Relaxed structures: Fd-3m Fe3O4(100) on I-42d MgGeAs2(001)

1 cell of Fe3O4(100) on 1 of MgGeAs2(001), with [011] along [100]; the film is strained by +0.9% and +0.9% in the plane and −1.0% along its normal. The learned potential PET-MAD placed the film on the substrate, for up to three pairs of terminations. DFT then relaxed up to 6 Å on each side of the interface, with the rest of the substrate held and the rest of the film rigid, and the same atoms of each slab alone.

The interface (16 As, 18 Fe, 8 Ge, 8 Mg and 24 O atoms), relaxed in r2SCAN+rVV10:
74
Lattice="5.9442 0 0 0 5.9442 0 0 0 48" pbc="T T F"
As 3.683 4.065 7.273
Mg 5.734 3.307 8.616
Ge 3.319 5.505 8.982
As 4.549 1.358 10.056
As 1.437 4.604 10.165
Mg 2.975 2.927 11.494
Ge 0.002 0.025 11.567
As 1.339 1.486 12.922
As 4.605 4.458 12.922
Mg 2.972 0 14.306
Ge 0 2.972 14.306
As 4.458 1.633 15.69
As 1.486 4.311 15.69
Mg 0 0 17.074
Ge 2.972 2.972 17.074
As 1.633 1.486 18.458
As 4.311 4.458 18.458
Ge 2.972 0 19.842
Mg 0 2.972 19.842
As 4.458 1.339 21.225
As 1.486 4.605 21.225
Ge 0 0 22.609
Mg 2.972 2.972 22.609
As 1.376 1.487 23.959
As 4.514 4.522 24.041
Ge 0.023 2.978 25.272
Mg 3.077 0.238 25.585
As 1.314 4.537 26.55
As 4.77 1.831 27.121
Ge 2.906 3.317 27.919
As 1.902 1.145 28.044
Mg 5.915 5.118 28.808
Fe 5.904 2.035 29.401
O 4.458 5.149 30.237
Fe 2.877 0.531 30.349
O 4.293 2.142 30.444
Fe 2.899 3.821 30.418
O 1.335 5.092 30.354
O 1.42 2.232 30.565
Fe 5.837 5.128 31.578
O 2.878 0.698 32.397
Fe 4.354 2.154 32.417
O 2.907 3.624 32.431
Fe 1.428 2.151 32.491
O 5.855 0.751 32.573
O 5.846 3.571 32.6
Fe 2.874 5.143 33.536
O 1.373 2.183 34.514
O 4.425 2.153 34.501
Fe 5.831 0.681 34.594
Fe 5.858 3.643 34.583
O 4.406 5.135 34.604
O 1.332 5.168 34.619
Fe 2.906 2.21 35.602
O 5.878 0.668 36.594
O 5.878 3.752 36.594
Fe 1.42 5.182 36.633
Fe 4.392 5.182 36.633
O 2.906 0.668 36.672
O 2.906 3.752 36.672
Fe 5.878 2.21 37.664
Fe 2.906 0.724 38.695
O 1.476 2.21 38.734
O 4.336 2.21 38.734
Fe 2.906 3.696 38.695
O 1.476 5.182 38.656
O 4.336 5.182 38.656
Fe 5.878 5.182 39.726
O 2.906 0.78 40.718
O 2.906 3.64 40.718
O 5.878 0.78 40.795
Fe 1.42 2.21 40.757
Fe 4.392 2.21 40.757
O 5.878 3.64 40.795

The slab of I-42d MgGeAs2(001) alone (16 As, 8 Ge and 8 Mg atoms), relaxed in r2SCAN+rVV10:
32
Lattice="5.9442 0 0 0 5.9442 0 0 0 35.84" pbc="T T F"
As 3.683 4.065 6.751
Mg 5.734 3.307 8.094
Ge 3.319 5.505 8.46
As 4.549 1.358 9.534
As 1.437 4.604 9.643
Ge 0.002 0.025 11.045
Mg 2.975 2.927 10.972
As 1.339 1.486 12.4
As 4.605 4.458 12.4
Mg 2.972 0 13.784
Ge 0 2.972 13.784
As 4.458 1.633 15.168
As 1.486 4.311 15.168
Mg 0 0 16.552
Ge 2.972 2.972 16.552
As 1.633 1.486 17.936
As 4.311 4.458 17.936
Ge 2.972 0 19.32
Mg 0 2.972 19.32
As 4.458 1.339 20.703
As 1.486 4.605 20.703
Ge 0 0 22.087
Mg 2.972 2.972 22.087
As 1.379 1.455 23.494
As 4.584 4.47 23.452
Ge 0.006 2.997 24.792
Mg 2.959 5.869 24.966
As 4.508 1.647 26.193
As 1.366 4.298 26.363
Ge 2.644 2.518 27.419
Mg 0.141 0.332 27.796
As 2.326 0.943 29.006

The strained slab of Fd-3m Fe3O4(100) alone (18 Fe and 24 O atoms), relaxed in r2SCAN+rVV10:
42
Lattice="5.9442 0 0 0 5.9442 0 0 0 25.6" pbc="T T F"
Fe 5.919 2.68 7.919
O 1.558 5.386 7.975
O 4.338 5.384 7.976
O 1.725 2.4 8.087
O 4.172 2.401 8.091
Fe 2.948 4.032 8.248
Fe 2.948 0.772 8.278
Fe 5.921 5.388 8.949
O 5.92 3.794 10.017
O 2.949 0.871 10.232
O 5.92 0.955 10.161
O 2.947 3.747 10.223
Fe 1.469 2.352 10.254
Fe 4.429 2.355 10.258
Fe 2.947 5.285 11.307
Fe 5.918 3.67 12.126
Fe 5.919 0.772 12.252
O 1.404 2.25 12.258
O 4.489 2.25 12.26
O 1.374 5.206 12.311
O 4.521 5.205 12.311
Fe 2.946 2.216 13.296
O 5.918 0.674 14.288
O 5.918 3.759 14.288
Fe 1.46 5.188 14.327
Fe 4.432 5.188 14.327
O 2.946 0.674 14.366
O 2.946 3.759 14.366
Fe 5.918 2.216 15.357
O 1.516 5.188 16.349
O 4.376 5.188 16.349
Fe 2.946 0.73 16.388
O 1.516 2.216 16.427
O 4.376 2.216 16.427
Fe 2.946 3.702 16.388
Fe 5.918 5.188 17.419
O 2.946 0.786 18.411
Fe 1.46 2.216 18.45
Fe 4.432 2.216 18.45
O 2.946 3.646 18.411
O 5.918 0.786 18.489
O 5.918 3.646 18.489

The interface (16 As, 18 Fe, 8 Ge, 8 Mg and 24 O atoms), relaxed in r2SCAN+rVV10:
74
Lattice="5.9442 0 0 0 5.9442 0 0 0 48" pbc="T T F"
As 3.683 4.065 6.75
Mg 5.734 3.307 8.093
Ge 3.319 5.505 8.46
As 4.549 1.358 9.533
As 1.437 4.604 9.642
Ge 0.002 0.025 11.045
Mg 2.975 2.927 10.971
As 1.339 1.486 12.4
As 4.605 4.458 12.4
Mg 2.972 0 13.784
Ge 0 2.972 13.784
As 4.458 1.633 15.167
As 1.486 4.311 15.167
Mg 0 0 16.551
Ge 2.972 2.972 16.551
As 1.633 1.486 17.935
As 4.311 4.458 17.935
Ge 2.972 0 19.319
Mg 0 2.972 19.319
As 4.458 1.339 20.703
As 1.486 4.605 20.703
Ge 0 0 22.087
Mg 2.972 2.972 22.087
As 1.335 1.518 23.448
As 4.577 4.463 23.487
Mg 2.95 0.025 24.837
Ge 0.014 2.982 24.863
As 1.382 4.45 26.207
As 5.3 2.227 27.091
As 3.343 0.709 27.275
Ge 2.978 3.084 27.446
Mg 0.058 4.588 28.761
Fe 3.04 0.416 29.848
Fe 3.019 3.284 29.95
O 1.673 4.817 29.879
O 4.415 4.825 29.914
O 1.661 1.847 30.02
O 4.399 1.888 30.036
Fe 0.062 1.847 30.939
Fe 1.567 4.848 31.921
Fe 4.515 4.834 31.926
O 0.073 0.288 32.021
O 3.054 0.281 31.967
O 0.061 3.436 32.012
O 3.03 3.455 32.018
Fe 3.046 1.851 32.999
Fe 0.07 0.351 34.028
Fe 0.079 3.363 34.017
O 1.495 4.84 34.004
O 4.593 4.831 34
O 1.499 1.856 34.075
O 4.592 1.853 34.075
Fe 3.044 4.827 35.056
O 0.072 0.425 36.047
O 0.072 3.285 36.047
O 3.044 0.425 36.125
Fe 1.558 1.855 36.086
Fe 4.53 1.855 36.086
O 3.044 3.285 36.125
Fe 0.072 4.827 37.117
Fe 3.044 0.369 38.148
O 1.614 1.855 38.109
O 4.474 1.855 38.109
Fe 3.044 3.341 38.148
O 1.614 4.827 38.187
O 4.474 4.827 38.187
Fe 0.072 1.855 39.179
O 0.072 0.313 40.248
O 3.044 0.313 40.171
O 0.072 3.397 40.248
O 3.044 3.397 40.171
Fe 1.558 4.827 40.209
Fe 4.53 4.827 40.209
Fe 3.044 1.855 41.24

The strained slab of Fd-3m Fe3O4(100) alone (18 Fe and 24 O atoms), relaxed in r2SCAN+rVV10:
42
Lattice="5.9442 0 0 0 5.9442 0 0 0 25.6" pbc="T T F"
O 1.736 1.915 7.181
O 4.4 1.915 7.179
Fe 3.067 0.463 7.274
Fe 3.067 3.368 7.275
O 1.798 4.887 7.254
O 4.338 4.887 7.251
Fe 0.095 1.915 8.045
Fe 1.546 4.888 9.143
Fe 4.588 4.888 9.142
O 0.095 0.39 9.255
O 3.067 0.366 9.273
O 0.095 3.441 9.255
O 3.067 3.465 9.274
Fe 3.067 1.915 10.296
O 1.517 4.888 11.229
O 4.617 4.888 11.229
Fe 0.095 0.419 11.255
O 1.51 1.915 11.348
O 4.624 1.915 11.348
Fe 0.095 3.412 11.254
Fe 3.067 4.888 12.304
O 0.095 0.486 13.296
Fe 1.581 1.916 13.335
Fe 4.553 1.916 13.335
O 0.095 3.345 13.296
O 3.067 0.486 13.374
O 3.067 3.345 13.374
Fe 0.095 4.888 14.366
Fe 3.067 0.429 15.397
O 1.637 1.916 15.357
O 4.497 1.916 15.357
Fe 3.067 3.402 15.397
O 1.637 4.888 15.435
O 4.497 4.888 15.435
Fe 0.095 1.916 16.427
O 3.067 0.373 17.419
O 3.067 3.458 17.419
O 0.095 0.373 17.497
O 0.095 3.458 17.497
Fe 1.581 4.888 17.458
Fe 4.553 4.888 17.458
Fe 3.067 1.916 18.489
